Relaxed structures: I4/mmm MoSi2(001) on Pm-3m LiTl(100)

9 cells of MoSi2(001) on 8 of LiTl(100), with [010] along [011]; the film is strained by +1.1% and +1.1% in the plane and −0.1% along its normal. The learned potential PET-MAD placed the film on the substrate, for up to three pairs of terminations. DFT then relaxed up to 6 Å on each side of the interface, with the rest of the substrate held and the rest of the film rigid, and the same atoms of each slab alone.

The strained slab of I4/mmm MoSi2(001) alone (27 Mo and 54 Si atoms), relaxed in r2SCAN+rVV10:
81
Lattice="6.8595 6.8595 0 -6.8595 6.8595 0 0 0 24" pbc="T T F"
Si -0.565 4.004 6.962
Si -2.852 6.29 6.962
Si 1.721 6.29 6.962
Si -5.138 8.577 6.962
Si -0.565 8.577 6.962
Si 4.008 8.577 6.962
Si -2.852 10.863 6.962
Si 1.721 10.863 6.962
Si -0.565 13.15 6.962
Mo -0.565 1.717 8.133
Mo -2.852 4.004 8.133
Mo 1.721 4.004 8.133
Mo -5.138 6.29 8.133
Mo -0.565 6.29 8.133
Mo 4.008 6.29 8.133
Mo -2.852 8.577 8.133
Mo 1.721 8.577 8.133
Mo -0.565 10.863 8.133
Si -0.565 4.004 9.421
Si -2.851 6.29 9.421
Si 1.722 6.29 9.421
Si -5.138 8.577 9.421
Si -0.565 8.577 9.421
Si 4.008 8.577 9.421
Si -2.852 10.863 9.421
Si 1.722 10.863 9.421
Si -0.565 13.15 9.421
Si -0.564 1.717 10.709
Si -2.851 4.004 10.709
Si 1.722 4.004 10.709
Si -5.137 6.29 10.709
Si -0.564 6.29 10.709
Si 4.009 6.29 10.709
Si -2.851 8.577 10.709
Si 1.722 8.577 10.709
Si -0.564 10.863 10.709
Mo -0.564 4.004 12.004
Mo -2.851 6.29 12.004
Mo 1.722 6.29 12.004
Mo -5.137 8.577 12.004
Mo -0.564 8.577 12.004
Mo 4.009 8.577 12.004
Mo -2.851 10.863 12.004
Mo 1.722 10.863 12.004
Mo -0.564 13.15 12.004
Si -0.564 1.717 13.27
Si -2.851 4.004 13.27
Si 1.722 4.004 13.27
Si -5.137 6.29 13.27
Si -0.564 6.29 13.27
Si 4.009 6.29 13.27
Si -2.851 8.577 13.27
Si 1.722 8.577 13.27
Si -0.564 10.863 13.27
Si -0.564 4.003 14.568
Si -2.85 6.289 14.568
Si 1.723 6.289 14.568
Si -5.137 8.576 14.568
Si -0.564 8.576 14.568
Si 4.01 8.576 14.568
Si -2.85 10.862 14.568
Si 1.723 10.862 14.568
Si -0.563 13.149 14.568
Mo -0.566 1.716 15.827
Mo -2.852 4.002 15.827
Mo 1.721 4.002 15.827
Mo -5.139 6.289 15.827
Mo -0.566 6.289 15.827
Mo 4.007 6.289 15.827
Mo -2.852 8.575 15.827
Mo 1.721 8.575 15.827
Mo -0.566 10.862 15.827
Si -0.563 4.001 17.05
Si -2.85 6.288 17.05
Si 1.723 6.288 17.05
Si -5.136 8.574 17.05
Si -0.563 8.574 17.05
Si 4.01 8.574 17.05
Si -2.85 10.861 17.05
Si 1.723 10.861 17.05
Si -0.563 13.147 17.05

The interface (32 Li, 27 Mo, 54 Si and 32 Tl atoms), relaxed in r2SCAN+rVV10:
145
Lattice="6.8595 6.8595 0 -6.8595 6.8595 0 0 0 38.4" pbc="T T F"
Li -0.01 3.428 7.101
Li 3.42 3.428 7.101
Li -3.439 6.858 7.101
Li -0.009 6.858 7.101
Li 3.42 6.858 7.101
Li 6.85 6.858 7.101
Li -0.009 10.287 7.101
Li 3.42 10.287 7.101
Tl 1.707 1.714 8.569
Tl -1.722 5.144 8.569
Tl 1.707 5.144 8.569
Tl 5.137 5.144 8.569
Tl -1.722 8.574 8.569
Tl 1.707 8.574 8.569
Tl 5.137 8.574 8.569
Tl 1.707 12.004 8.569
Li -0.002 0.002 10.281
Li -3.431 3.432 10.281
Li -0.002 3.432 10.281
Li 3.428 3.432 10.281
Li -3.431 6.862 10.281
Li -0.002 6.862 10.281
Li 3.428 6.862 10.281
Li -0.002 10.291 10.281
Tl -1.715 1.715 11.942
Tl 1.715 1.715 11.942
Tl -5.145 5.145 11.942
Tl -1.715 5.145 11.942
Tl 1.715 5.145 11.942
Tl 5.145 5.145 11.942
Tl -1.715 8.574 11.942
Tl 1.715 8.574 11.942
Li 0 0 13.656
Li -3.43 3.43 13.656
Li 0 3.43 13.656
Li 3.43 3.43 13.656
Li -3.43 6.859 13.656
Li 0 6.86 13.656
Li 3.43 6.86 13.656
Li 0 10.289 13.656
Tl 1.723 1.726 15.433
Tl 1.731 5.13 15.429
Tl 5.127 5.13 15.431
Tl -1.671 5.173 15.446
Tl -1.726 8.585 15.432
Tl 1.67 12.031 15.443
Tl 1.689 8.535 15.455
Tl 5.167 8.538 15.453
Li 3.429 10.268 17.027
Li 0.082 3.416 17.216
Li 3.429 6.774 17.242
Li -3.425 6.942 17.189
Li 0.016 6.86 17.215
Li 6.84 6.864 17.204
Li -0.086 10.266 17.217
Li -3.43 10.282 17.294
Tl -5.048 5.061 18.73
Tl -1.813 1.836 18.836
Tl -1.84 5.041 18.75
Tl 1.834 8.716 18.847
Tl -5.206 8.422 19.146
Tl 1.582 5.203 19.202
Tl -1.633 8.414 19.151
Tl -1.587 12.051 19.194
Si 1.114 3.262 21.306
Si -1.139 5.551 21.282
Si 3.441 5.581 21.31
Si -3.42 7.792 21.304
Si 1.138 7.827 21.289
Si 5.742 7.827 21.289
Si -1.09 10.124 21.305
Si 3.442 10.112 21.318
Si 1.161 12.408 21.28
Mo -1.144 3.253 22.525
Mo -3.417 5.532 22.521
Mo 1.151 5.544 22.47
Mo -5.696 7.839 22.486
Mo -1.143 7.841 22.486
Mo 3.44 7.839 22.53
Mo -3.419 10.121 22.53
Mo 1.167 10.112 22.523
Mo -1.13 12.404 22.472
Si 1.154 3.258 23.788
Si -1.134 5.544 23.782
Si 3.441 5.545 23.787
Si -3.419 7.831 23.788
Si 1.155 7.832 23.785
Si 5.727 7.832 23.785
Si -1.132 10.118 23.787
Si 3.441 10.117 23.803
Si 1.156 12.404 23.781
Si -1.13 3.258 25.089
Si -3.419 5.547 25.089
Si 1.152 5.546 25.085
Si -5.706 7.83 25.086
Si -1.132 7.83 25.086
Si 3.441 7.829 25.089
Si -3.419 10.118 25.085
Si 1.152 10.118 25.089
Si -1.13 12.406 25.085
Mo 1.154 3.259 26.38
Mo -1.132 5.545 26.38
Mo 3.441 5.545 26.38
Mo -3.419 7.832 26.38
Mo 1.154 7.832 26.38
Mo 5.727 7.832 26.38
Mo -1.132 10.118 26.38
Mo 3.441 10.118 26.38
Mo 1.154 12.405 26.38
Si -1.132 3.258 27.646
Si -3.419 5.545 27.646
Si 1.154 5.545 27.646
Si -5.705 7.831 27.646
Si -1.132 7.831 27.646
Si 3.441 7.831 27.646
Si -3.419 10.118 27.646
Si 1.154 10.118 27.646
Si -1.132 12.404 27.646
Si 1.155 3.257 28.944
Si -1.132 5.544 28.944
Si 3.441 5.544 28.944
Si -3.418 7.83 28.944
Si 1.155 7.83 28.944
Si 5.728 7.83 28.944
Si -1.132 10.117 28.944
Si 3.441 10.117 28.944
Si 1.155 12.403 28.944
Mo -1.134 3.257 30.203
Mo -3.42 5.543 30.203
Mo 1.153 5.543 30.203
Mo -5.707 7.83 30.203
Mo -1.134 7.83 30.203
Mo 3.439 7.83 30.203
Mo -3.42 10.116 30.203
Mo 1.153 10.116 30.203
Mo -1.134 12.403 30.203
Si 1.155 3.256 31.426
Si -1.131 5.542 31.426
Si 3.442 5.542 31.426
Si -3.418 7.829 31.426
Si 1.155 7.829 31.426
Si 5.728 7.829 31.426
Si -1.131 10.115 31.426
Si 3.442 10.115 31.426
Si 1.155 12.402 31.426
